Relaxed structures: amorphous SiO2/HfO2 with an oxide layer of 75% Te and 25% B

Each slab has the added oxide between SiO2 below and HfO2 above. Learned potentials melted, quenched and relaxed it. DFT then relaxed only its middle, for up to 12 steps.

A slab (B2Hf24O111Si24Te6), relaxed in r2SCAN:
167
Lattice="10.5 0 0 0 10.5 0 0 0 30" pbc="T T F"
O 5.556 5.339 5.454
O 2.915 6.08 5.481
O 3.831 10.454 5.494
O 4.749 7.971 5.575
O 6.627 9.704 5.597
O 1.243 9.675 5.728
O 7.293 3.114 6.006
Si 4.431 6.442 5.96
O 9.223 9.119 5.996
Si 5.069 9.499 6.033
O 1.045 4.351 6.115
O 0.517 7.113 6.113
Si 2.395 0.167 6.292
O 1.891 1.73 6.346
O 9.864 2.401 6.418
Si 1.555 5.878 6.37
Si 6.113 4.17 6.452
Si 0.204 8.68 6.505
Si 7.862 9.688 6.674
Si 0.844 2.901 6.851
O 4.822 3.277 6.925
Si 8.362 2.306 6.984
O 8.015 0.734 7.163
O 4.457 6.346 7.574
O 5.171 9.845 7.632
O 6.718 4.893 7.791
O 2.683 10.059 7.778
O 7.599 8.615 7.889
O 1.917 5.953 7.952
O 0.293 8.938 8.112
Si 4.509 2.993 8.504
O 8.348 3.036 8.454
O 0.941 3.118 8.464
Si 3.371 5.82 8.636
Si 4.021 10.445 8.614
O 3.85 1.557 8.703
Si 7.117 3.914 9.035
O 3.652 4.265 9.054
O 5.888 2.916 9.346
Si 7.363 8.191 9.43
Si 0.617 9.439 9.626
O 3.404 6.78 9.923
O 6.252 7.043 9.884
O 1.671 0.164 9.976
O 4.326 9.839 10.037
Si 0.647 3.248 10.06
O 8.704 7.6 10.175
O 6.989 9.571 10.186
O 9.757 10.128 10.216
O 7.449 4.747 10.348
O 9.861 2.327 10.478
O 0.432 4.783 10.536
O 1.244 8.201 10.463
O 1.906 2.595 10.897
Si 6.51 5.883 11.041
Si 2.533 7.441 11.109
Si 9.629 0.919 11.233
Si 1.849 1.042 11.347
Si 4.207 9.88 11.634
O 5.222 5.187 11.742
Si 7.235 9.967 11.726
O 8.115 0.832 11.824
Si 8.665 7.432 11.812
Si 0.568 5.482 12.032
O 3.483 8.469 11.965
O 3.221 0.596 12.091
O 2.011 6.252 12.065
O 0.469 0.771 12.222
O 7.404 6.495 12.229
O 10.001 6.708 12.278
O 5.691 10.067 12.322
O 8.201 8.866 12.459
O 0.443 4.363 13.146
Te 4.623 4.869 13.593
O 4.34 6.688 13.808
O 9.226 2.308 13.922
O 6.258 4.717 14.438
Te 9.4 4.058 14.591
Te 4.656 8.333 14.855
O 2.871 8.724 14.927
O 0.056 9.69 15.122
Hf 10.358 1.124 15.226
O 5.879 2.528 15.301
O 0.347 3.34 15.65
B 6.497 3.856 15.7
O 1.734 1.105 15.926
O 7.909 3.677 15.912
Te 6.619 1.005 16.067
O 3.589 4.193 16.063
O 4.983 0.046 16.168
O 4.76 7.319 16.351
Hf 1.47 9.115 16.353
O 9.285 1.12 16.828
Hf 2.177 2.915 16.779
O 5.826 4.391 16.838
O 0.615 7.452 16.901
B 4.507 4.654 17.029
O 6.331 1.479 17.884
O 3.218 9.154 17.928
O 1.548 4.604 17.956
O 3.417 2.015 18.09
O 4.075 5.389 18.144
O 6.672 6.663 18.073
O 0.827 2.121 18.346
O 8.672 9.308 18.317
O 0.691 9.607 18.258
Hf 4.503 0.261 18.395
Te 10.075 3.975 18.368
Hf 4.741 7.389 18.383
O 5.786 9.17 18.427
Hf 9.904 7.714 18.487
O 9.335 5.773 18.555
Hf 9.72 0.623 18.759
O 8.791 2.708 19.267
Hf 2.323 5.344 19.725
Te 7.274 5.935 19.705
O 3.137 7.302 19.74
Hf 6.931 2.179 19.849
Hf 2.015 9.069 19.79
Hf 7.224 9.246 19.82
Hf 2.163 2.008 19.904
O 3.17 0.257 19.991
O 8.25 0.449 20.131
O 0.454 4.109 20.14
O 8.346 7.517 20.099
O 0.574 7.569 20.105
O 5.704 0.495 20.198
O 0.601 0.458 20.33
O 3.119 3.725 20.269
O 5.948 3.787 20.289
O 5.8 7.261 20.288
O 1.696 2.148 21.925
O 6.946 2.148 21.923
O 1.697 5.648 21.927
O 6.947 5.65 21.924
O 1.7 9.143 21.929
O 6.948 9.146 21.925
O 9.669 2.147 22.117
O 4.42 2.156 22.119
O 4.418 5.659 22.12
O 9.67 5.651 22.121
O 9.671 9.148 22.12
O 4.42 9.154 22.12
Hf 0.285 0.399 22.407
Hf 5.535 0.404 22.406
Hf 0.284 3.899 22.407
Hf 5.534 3.907 22.407
Hf 0.288 7.4 22.412
Hf 5.537 7.405 22.409
Hf 8.197 2.147 23.507
Hf 2.949 2.154 23.509
Hf 8.2 5.649 23.51
Hf 2.949 5.655 23.512
Hf 8.2 9.148 23.51
Hf 2.952 9.152 23.514
O 1.654 0.404 23.882
O 4.095 0.406 23.931
O 6.902 0.402 23.881
O 9.345 0.398 23.931
O 1.653 3.905 23.883
O 4.096 3.906 23.933
O 6.903 3.903 23.881
O 9.344 3.897 23.93
O 1.658 7.399 23.888
O 4.101 7.407 23.939
O 6.907 7.4 23.883
O 9.349 7.4 23.938

A slab (B2Hf24O111Si24Te6), relaxed in r2SCAN:
167
Lattice="10.5 0 0 0 10.5 0 0 0 30" pbc="T T F"
O 7.792 6.409 5.463
O 9.318 0.576 5.577
O 6.5 4.325 5.616
O 5.131 6.697 5.571
O 0.735 9.336 5.601
O 4.4 3.028 5.653
O 9.634 3.344 5.747
O 1.735 3.892 5.838
O 7.236 1.981 5.902
O 2.828 7.731 5.86
Si 6.416 5.857 6.038
O 10.344 5.91 5.954
Si 8.843 1.992 6.237
Si 5.953 2.95 6.218
O 9.013 8.357 6.217
Si 9.833 9.723 6.313
Si 0.259 4.372 6.358
Si 9.035 6.769 6.419
Si 2.049 9.017 6.458
Si 3.193 3.701 6.567
O 2.794 10.474 6.566
Si 3.943 6.858 6.674
O 3.531 5.275 7.048
O 3.059 2.506 7.689
O 6.294 5.914 7.667
O 9.304 1.963 7.806
O 5.747 2.725 7.807
Si 2.815 0.906 7.918
O 4.352 7.884 7.91
O 1.593 8.544 7.941
O 9.842 10.011 7.913
O 0.318 4.396 7.985
O 8.743 6.346 7.991
Si 10.226 0.905 8.64
O 1.346 0.961 8.609
O 3.918 0.04 8.804
Si 7.461 5.685 8.769
O 7.516 4.09 9.086
Si 4.229 8.969 9.117
Si 6.263 3.075 9.282
O 1.468 6.445 9.271
Si 0.986 4.926 9.387
Si 1.609 8.016 9.437
O 5.707 8.977 9.712
O 4.957 3.648 10.016
O 2.353 4.237 9.988
O 6.774 1.811 10.144
O 3.025 8.459 10.096
O 9.868 1.046 10.207
O 6.972 6.235 10.227
O 0.347 8.646 10.185
O 10.255 4.886 10.433
O 8.154 8.774 10.54
Si 3.762 4.397 10.8
O 4.409 5.892 11.02
Si 6.614 8.964 11.02
Si 9.616 8.534 11.198
Si 5.938 6.236 11.531
Si 6.821 1.392 11.705
Si 9.745 0.886 11.801
O 6.412 10.338 11.839
Si 9.987 5.482 11.915
O 9.677 7.102 11.922
O 6.099 7.791 12.012
O 9.792 9.803 12.199
O 8.328 1.513 12.279
O 3.576 3.693 12.268
O 5.784 2.255 12.572
O 8.754 4.771 12.608
O 0.381 1.627 12.7
O 0.844 5.232 12.77
O 6.253 5.339 12.845
Te 4.884 3.464 13.686
Si 0.801 4.968 14.372
Hf 7.915 5.285 14.353
Te 7.895 9.074 14.52
O 4.019 1.969 14.565
Te 0.242 1.685 14.653
O 1.087 3.373 14.734
O 7.172 3.398 14.666
O 1.939 0.899 14.875
O 2.176 5.688 14.875
O 9.865 5.379 14.959
O 7.636 7.262 14.962
O 9.65 9.491 14.998
B 3.023 1.623 15.475
O 7.076 10.062 15.915
O 4.856 6.032 15.979
O 9.047 2.665 16.558
O 7.281 5.021 16.555
Te 3.138 5.573 16.557
Te 7.226 3.096 16.673
O 3.047 1.845 16.781
Te 0.36 9.268 16.84
O 2.541 7.269 16.993
O 0.049 0.605 17.2
B 6.963 9.742 17.3
O 9.347 8.325 17.432
Hf 6.184 6.585 17.622
O 6.543 8.485 17.589
O 7.233 0.263 18.143
Hf 9.795 2.14 18.579
O 1.017 3.18 18.624
O 4.302 3.72 18.628
O 7.901 3.132 18.7
O 4.52 6.292 18.695
O 1.018 8.887 18.699
Hf 3.055 2.21 18.8
O 0.764 6.142 18.773
O 7.772 6.182 18.831
O 4.038 8.877 18.827
Hf 2.679 7.435 19.07
Hf 9.574 7.127 19.153
O 4.787 1.145 19.314
O 9.646 0.569 19.771
O 2.28 0.597 19.884
Hf 6.743 1.009 19.971
Hf 0.873 4.59 20.215
Hf 7.806 4.521 20.312
Hf 4.333 4.74 20.321
Hf 4.063 10.014 20.344
O 2.609 5.796 20.357
O 9.567 5.553 20.517
Hf 0.651 9.991 20.452
O 9.675 3.104 20.552
O 9.765 8.404 20.643
O 6.287 2.859 20.714
O 2.651 3.25 20.652
O 6.122 5.412 20.689
O 2.448 8.615 20.768
O 6.063 9.901 20.765
O 0.825 1.419 22.297
O 4.322 1.42 22.297
O 7.823 1.421 22.299
O 0.825 6.67 22.289
O 4.325 6.671 22.289
O 7.827 6.671 22.291
O 0.825 3.946 22.487
O 4.322 3.946 22.485
O 7.824 3.947 22.487
O 0.825 9.198 22.487
O 4.33 9.199 22.486
O 7.828 9.2 22.483
Hf 2.573 2.829 22.779
Hf 6.072 2.832 22.777
Hf 9.573 2.831 22.778
Hf 2.577 8.083 22.77
Hf 6.078 8.083 22.77
Hf 9.575 8.082 22.773
Hf 0.825 0.166 23.881
Hf 4.327 0.166 23.88
Hf 7.827 0.167 23.881
Hf 0.826 5.418 23.875
Hf 4.324 5.419 23.873
Hf 7.825 5.419 23.875
O 2.574 6.711 24.242
O 6.075 6.714 24.244
O 9.578 6.712 24.247
O 2.573 1.459 24.255
O 6.07 1.463 24.253
O 9.577 1.461 24.253
O 2.575 4.269 24.304
O 6.073 4.273 24.299
O 9.574 4.271 24.302
O 2.578 9.517 24.3
O 6.08 9.52 24.302
O 9.573 9.518 24.305

A slab (B2Hf24O111Si24Te6), relaxed in r2SCAN:
167
Lattice="10.5 0 0 0 10.5 0 0 0 30" pbc="T T F"
O 3.676 7.601 5.338
O 3.082 10.198 5.472
O 2.122 2.226 5.634
O 2.661 4.949 5.628
O 5.307 5.463 5.553
O 0.123 4.007 5.83
O 5.762 9.239 5.845
Si 3.829 6.07 5.935
Si 4.127 9.036 6.017
O 0.396 0.261 6.062
O 7.866 4.524 6.087
O 7.292 7.121 6.078
O 8.358 9.813 6.141
Si 1.979 0.696 6.21
O 8.884 2.026 6.188
Si 1.704 3.715 6.191
Si 6.698 5.622 6.434
Si 9.169 3.607 6.512
Si 7.172 8.71 6.51
Si 9.377 0.523 6.64
O 3.804 6.419 7.518
O 4.008 9.13 7.634
O 2.336 0.606 7.805
O 1.901 3.538 7.794
O 6.119 5.39 7.986
O 9.402 3.874 8.097
O 7.287 8.563 8.144
O 9.405 0.626 8.267
O 8.967 6.445 8.381
Si 3.455 10.267 8.629
Si 4.685 5.792 8.709
Si 9.754 5.168 9.002
O 0.86 5.498 9.054
Si 8.414 7.812 9.055
O 4.608 0.813 9.152
Si 2.036 4.346 9.176
O 9.799 8.666 9.195
O 3.622 4.699 9.303
Si 9.605 10.232 9.541
O 4.922 6.836 9.921
O 2.726 9.479 9.856
O 8.183 10.234 10.284
O 0.255 0.407 10.409
O 7.699 7.452 10.428
O 1.636 3.517 10.514
O 9.178 4.867 10.484
Si 4.96 1.102 10.841
O 4.567 2.663 11.13
Si 4.615 6.808 11.519
Si 2.896 9.456 11.471
O 6.437 0.839 11.577
O 3.985 0.138 11.726
Si 7.81 10.443 11.829
O 4.148 5.31 11.897
O 3.526 7.985 11.889
Si 0.318 0.465 12.028
Si 7.506 7.48 12.014
Si 1.32 3.401 12.103
Si 9.149 4.957 12.091
Si 4.251 3.744 12.323
O 6.004 6.984 12.336
O 1.51 9.826 12.295
O 9.243 0.399 12.522
O 0.815 1.925 12.46
O 7.549 9.005 12.544
O 0.154 4.476 12.566
O 8.698 6.481 12.565
O 7.972 4.01 12.669
O 2.733 3.536 12.917
O 5.42 3.525 13.413
Si 6.963 3.714 13.928
O 7.548 2.43 14.705
O 10.292 9.123 14.812
O 6.905 5.058 14.877
O 0.657 1.257 15.223
O 0.958 6.253 15.42
Te 9.493 7.324 15.418
O 7.39 10.245 15.435
O 7.549 7.848 15.718
Te 2.729 6.114 15.91
B 7.072 9.097 16.028
Te 0.878 2.896 16.129
Hf 7.74 1.486 16.439
Te 0.402 10.056 16.372
O 8.934 5.619 16.573
Te 7.102 5.318 16.775
O 9.386 0.414 16.947
O 2.865 7.645 17.002
O 9.733 2.943 17.088
O 6.759 3.459 17.077
O 2.647 4.74 17.14
O 9.937 8.152 17.1
O 6.131 9.076 17.119
O 5.949 0.985 17.22
O 1.876 2.171 17.536
B 5.616 10.283 17.638
O 7.93 1.921 18.839
O 4.909 10.015 18.799
O 4.647 4.568 18.947
O 0.997 7.08 18.948
O 0.652 9.79 18.89
O 4.452 2.109 19.031
Hf 2.868 3.372 18.98
O 7.962 4.528 19.022
O 7.918 7.179 18.974
O 4.561 7.299 19.026
Te 2.717 8.066 18.98
O 0.882 4.175 19.131
O 7.981 9.661 19.093
Hf 6.197 3.114 19.246
Hf 9.558 3.246 19.183
Hf 9.672 8.346 19.242
Hf 6.312 8.372 19.402
O 2.449 1.722 20.294
O 9.888 1.659 20.399
Hf 1.004 0.358 20.535
Hf 8.011 0.556 20.486
Hf 4.382 0.655 20.481
Hf 0.951 5.675 20.515
Hf 4.546 5.785 20.544
Hf 7.985 5.828 20.574
O 2.731 6.899 20.604
O 6.237 1.638 20.703
O 9.759 6.902 20.714
O 2.803 4.42 20.887
O 6.25 6.923 20.856
O 6.251 4.356 20.965
O 9.651 4.39 20.982
O 6.193 9.633 20.991
O 9.706 9.615 21.004
O 2.791 9.755 20.96
O 0.981 0.298 22.636
O 4.481 0.3 22.63
O 7.972 0.3 22.632
O 0.983 5.549 22.64
O 4.485 5.552 22.642
O 7.974 5.55 22.644
O 0.985 3.021 22.829
O 4.482 3.023 22.834
O 7.98 3.024 22.832
O 0.984 8.27 22.831
O 4.487 8.27 22.835
O 7.983 8.27 22.831
Hf 2.734 4.137 23.122
Hf 6.231 4.14 23.125
Hf 9.734 4.137 23.121
Hf 2.736 9.384 23.115
Hf 6.233 9.386 23.116
Hf 9.733 9.385 23.117
Hf 0.983 1.548 24.219
Hf 4.482 1.546 24.218
Hf 7.979 1.549 24.218
Hf 0.984 6.8 24.223
Hf 4.485 6.799 24.228
Hf 7.982 6.801 24.227
O 2.735 0.25 24.588
O 6.228 0.253 24.59
O 9.726 0.253 24.588
O 2.73 2.692 24.648
O 6.231 2.695 24.648
O 9.734 2.693 24.641
O 2.734 5.503 24.597
O 6.23 5.503 24.606
O 9.734 5.503 24.595
O 2.734 7.945 24.646
O 9.734 7.946 24.646
O 6.236 7.948 24.65

A slab (B2Hf24O111Si24Te6), relaxed in r2SCAN:
167
Lattice="10.5 0 0 0 10.5 0 0 0 30" pbc="T T F"
O 2.317 4.683 5.314
O 4.77 3.497 5.507
O 10.159 4.002 5.476
O 4.715 6.122 5.584
O 7.372 3.883 5.866
Si 3.841 4.795 5.906
O 1.594 2.268 6.087
Si 1.159 3.825 6.102
O 6.919 7.622 6.118
O 6.469 1.469 6.339
Si 6.066 3.047 6.39
Si 8.874 3.632 6.428
O 2.811 0.039 6.46
O 8.157 9.908 6.46
Si 5.41 7.195 6.594
O 8.982 2.022 6.721
O 4.389 8.449 6.662
O 9.612 7.793 6.874
Si 7.846 0.887 7.017
Si 8.081 8.376 7.002
Si 2.26 1.358 7.236
Si 3.17 9.232 7.353
O 3.602 4.779 7.505
O 1.856 8.238 7.52
O 1.033 4.197 7.689
O 8.996 4.578 7.75
O 3.384 2.216 8.048
O 5.712 3.369 7.962
Si 0.318 7.854 7.995
O 5.585 6.609 8.109
O 1.217 0.791 8.339
Si 4.162 3.597 8.447
O 7.768 0.681 8.602
Si 10.361 4.846 8.603
O 7.567 8.204 8.561
O 3.718 9.927 8.729
O 0.245 6.421 8.769
O 10.392 9.069 8.971
Si 6.337 7.475 9.294
Si 0.408 0.027 9.471
O 9.957 1.226 9.933
O 5.631 0.773 9.979
O 4.193 3.946 9.99
O 10.115 3.973 9.974
O 5.409 8.546 10.079
Si 4.649 9.995 10.058
Si 7.276 0.827 10.174
O 6.989 6.479 10.405
O 7.816 2.456 10.565
Si 9.456 2.592 10.594
O 2.488 7.104 10.825
O 1.254 10.062 10.76
O 7.748 10.392 11.329
O 3.749 10.266 11.406
Si 4.358 4.204 11.546
O 5.075 5.595 11.946
Si 6.61 6.097 11.911
Te 1.161 7.494 11.939
Si 2.253 10.294 11.995
O 9.94 2.531 12.141
O 2.853 4.214 12.082
O 5.288 3.049 12.266
O 7.577 4.813 12.377
O 1.788 1.172 12.733
O 6.777 7.248 13.005
O 1.976 8.98 12.951
Te 7.007 3.165 13.125
Si 0.544 2.102 13.245
O 1.438 6.15 13.333
Si 2.117 4.683 13.42
O 1.085 3.523 13.795
Te 7.33 8.646 14.252
O 10.295 1.345 14.461
O 6.161 4.113 14.636
O 3.236 4.707 14.608
O 5.666 9.086 14.783
O 8.506 2.951 15.096
B 9.578 2.037 15.441
O 7.681 7.123 15.493
Te 5.792 5.694 15.625
O -0.001 3.075 16.248
Si 2.978 4.469 16.189
O 3.098 7.946 16.348
O 8.534 9.386 16.436
O 0.433 7.747 16.534
O 9.137 1.244 16.621
O 2.593 2.941 16.56
O 1.815 5.543 16.616
Te 3.773 9.717 16.667
O 4.407 4.927 16.828
Si 1.837 7.157 17.007
Hf 8.359 3.496 17.102
O 6.869 5.163 17.072
Hf 9.028 7.486 17.163
B 8.958 10.472 17.164
O 9.415 5.418 17.321
O 6.699 2.334 17.378
O 5.271 9.078 17.494
Te 1.046 2.4 17.705
O 2.799 10.11 18.249
O 9.264 10.305 18.474
O 9.986 3.325 18.62
O 2.035 6.94 18.631
O 1.882 3.82 18.841
Hf 0.322 5.404 18.808
O 7.464 7.334 18.751
O 10.018 7.255 18.938
O 7.605 3.798 19.129
Hf 6.127 2.118 19.221
Hf 6.295 5.463 19.21
O 6.751 0.165 19.308
Hf 6.001 8.801 19.366
O 4.877 6.873 19.515
O 4.201 1.635 19.706
O 5.002 4.01 19.743
Hf 2.962 0.095 20.345
Hf 8.679 0.05 20.416
Hf 3.171 3.493 20.441
Hf 3.096 7.3 20.412
O 4.381 9.159 20.444
O 9.862 5.259 20.529
Hf 8.937 3.357 20.613
Hf 8.78 7.285 20.555
O 9.833 1.655 20.663
O 2.353 5.411 20.874
O 7.206 5.648 20.935
O 1.947 8.887 20.912
O 9.714 8.964 20.888
O 2.055 1.872 20.959
O 7.276 2.038 20.956
O 7.23 8.747 20.974
O 8.443 0.146 22.599
O 3.191 0.153 22.591
O 3.189 3.655 22.595
O 8.44 3.652 22.598
O 3.185 7.162 22.593
O 8.437 7.151 22.597
O 0.666 0.154 22.786
O 5.917 0.153 22.792
O 0.664 3.655 22.787
O 5.917 3.653 22.792
O 0.661 7.155 22.787
O 5.912 7.153 22.789
Hf 1.782 1.904 23.076
Hf 7.032 1.902 23.085
Hf 1.778 5.406 23.078
Hf 7.029 5.405 23.083
Hf 1.781 8.905 23.075
Hf 7.03 8.903 23.082
Hf 9.699 0.15 24.178
Hf 4.444 0.151 24.177
Hf 4.445 3.652 24.179
Hf 9.697 3.652 24.18
Hf 4.441 7.154 24.177
Hf 9.694 7.153 24.179
O 3.153 1.905 24.548
O 3.149 5.408 24.548
O 3.152 8.909 24.549
O 0.345 1.902 24.6
O 5.593 1.902 24.605
O 8.405 1.905 24.554
O 0.343 5.404 24.602
O 5.59 5.404 24.605
O 8.403 5.405 24.553
O 0.345 8.903 24.602
O 5.592 8.901 24.605
O 8.403 8.902 24.555

A slab (B2Hf24O111Si24Te6), relaxed in r2SCAN:
167
Lattice="10.5 0 0 0 10.5 0 0 0 30" pbc="T T F"
O 1.498 8.148 5.288
O 4.139 8.991 5.418
O 9.318 9.075 5.39
O 3.448 6.298 5.708
O 6.758 9.815 5.658
Si 2.994 7.885 5.891
Si 0.307 8.926 6.079
O 0.81 10.486 6.183
Si 5.265 9.789 6.344
Si 8.231 9.89 6.316
O 5.073 0.924 6.519
O 8.931 0.849 6.708
O 4.364 3.748 6.749
O 0.397 2.699 6.96
Si 3.603 5.219 6.969
Si 0.012 1.104 7.071
Si 4.455 2.186 7.356
O 2.082 4.79 7.399
O 2.825 8.132 7.499
O 10.45 8.149 7.498
O 2.952 1.601 7.554
O 5.263 8.869 7.721
O 8.076 9.159 7.749
Si 1.056 3.74 8.069
O 4.382 6.175 8.077
O 8.307 6.559 8.169
Si 9.045 8.014 8.327
Si 4.171 7.804 8.357
O 0.596 0.721 8.569
O 5.297 2.321 8.755
Si 2.056 1.378 8.887
O 6.665 4.502 8.87
O 10.365 4.466 8.876
O 1.787 2.926 9.293
Si 7.568 5.767 9.363
Si 5.777 3.479 9.791
O 4.033 8.124 9.9
O 9.336 8.274 9.895
O 2.715 0.511 10.044
O 6.592 6.79 10.154
Si 10.011 4.422 10.444
O 8.693 5.364 10.482
O 4.432 3.926 10.644
O 6.776 3.159 11.043
O 9.58 3.02 11.146
O 0.808 4.864 11.299
Si 3.904 8.133 11.502
Si 9.416 8.252 11.508
Si 2.877 0.498 11.658
Si 6.664 7.006 11.77
O 2.711 7.117 11.87
O 3.924 1.661 12.005
O 0.049 7.226 11.995
O 3.543 9.602 12.039
Si 4.076 3.253 12.116
O 7.966 7.886 12.129
O 9.916 9.652 12.092
O 5.298 7.729 12.199
O 1.469 0.739 12.422
Si 6.726 3.949 12.493
O 6.743 5.557 12.468
Si 9.405 2.839 12.759
O 2.731 3.82 12.76
Si 1.283 4.487 12.805
Si 1.421 7.202 12.848
Si 0.089 0.195 13.102
O 5.302 3.54 13.144
O 9.426 1.314 13.158
O 8.027 3.476 13.308
O 0.174 3.543 13.499
O 1.39 5.823 13.701
O 1.603 8.469 13.794
O 0.279 10.442 14.704
O 6.936 8.048 15.659
Te 1.159 8.991 15.654
O 10.2 7.945 15.838
O 3.41 1.923 16.137
O 5.005 10.111 16.212
Te 8.287 6.519 16.443
Te 2.719 3.751 16.628
O 6.681 5.612 16.895
O 3.255 5.982 16.964
Te 6.526 9.108 17.128
Te 3.867 0.544 17.424
O 0.749 10.405 17.367
Te 10.363 1.484 17.561
B 2.117 6.386 17.633
O 9.277 5.235 17.678
O 1.417 2.679 17.793
O 4.16 3.808 17.797
O 1.205 5.308 17.785
O 8.174 7.778 17.905
O 5.22 7.981 17.963
O 1.778 7.603 18.076
Hf 5.188 5.723 18.196
O 5.244 1.361 18.383
B 10.414 5.099 18.398
O 10.314 1.47 19.414
O 5.965 4.275 19.515
O 10.448 4.28 19.537
O 3.797 6.422 19.577
O 6.537 6.674 19.743
O 2.917 1.476 19.763
O 10.052 6.754 19.766
Hf 4.644 2.772 19.914
O 3.129 9.133 19.922
O 6.639 9.295 19.897
O 10.016 9.272 19.855
Hf 1.206 8.071 20.001
O 2.984 3.959 20.059
Hf 8.342 7.925 20.079
Hf 1.344 2.784 20.231
Hf 4.929 8.048 20.236
O 8.282 1.222 21.197
O 5.019 1.291 21.226
Hf 3.039 0.095 21.328
Hf 9.966 0.17 21.34
Hf 6.614 5.265 21.322
Hf 9.992 5.347 21.346
O 1.526 6.552 21.288
Hf 6.681 0.143 21.426
Hf 3.251 5.476 21.382
O 1.207 1.298 21.589
O 8.289 6.581 21.558
O 1.141 4.01 21.842
O 4.875 3.985 21.796
O 8.343 4.123 21.755
O 4.933 6.626 21.758
O 8.36 9.229 21.832
O 1.335 9.289 21.756
O 4.814 9.339 21.847
O 3.082 5.178 23.469
O 6.564 5.181 23.471
O 10.082 5.182 23.466
O 3.066 10.425 23.465
O 6.586 10.427 23.47
O 10.081 10.432 23.471
O 3.075 2.649 23.652
O 6.571 2.655 23.658
O 10.076 2.659 23.668
O 3.079 7.901 23.66
O 6.582 7.905 23.668
O 10.081 7.905 23.658
Hf 1.329 3.772 23.949
Hf 4.829 9.016 23.95
Hf 4.821 3.774 23.953
Hf 8.323 3.77 23.951
Hf 1.33 9.022 23.951
Hf 8.333 9.024 23.957
Hf 3.073 1.185 25.047
Hf 6.574 1.188 25.049
Hf 10.081 6.438 25.049
Hf 10.077 1.186 25.055
Hf 3.078 6.434 25.053
Hf 6.577 6.434 25.055
O 1.33 5.145 25.421
O 4.823 5.142 25.431
O 8.326 5.144 25.417
O 1.325 10.394 25.427
O 4.824 10.394 25.413
O 8.331 10.396 25.428
O 1.33 2.336 25.477
O 4.821 2.334 25.477
O 8.319 2.335 25.477
O 1.328 7.586 25.479
O 4.828 7.584 25.48
O 8.333 7.584 25.48
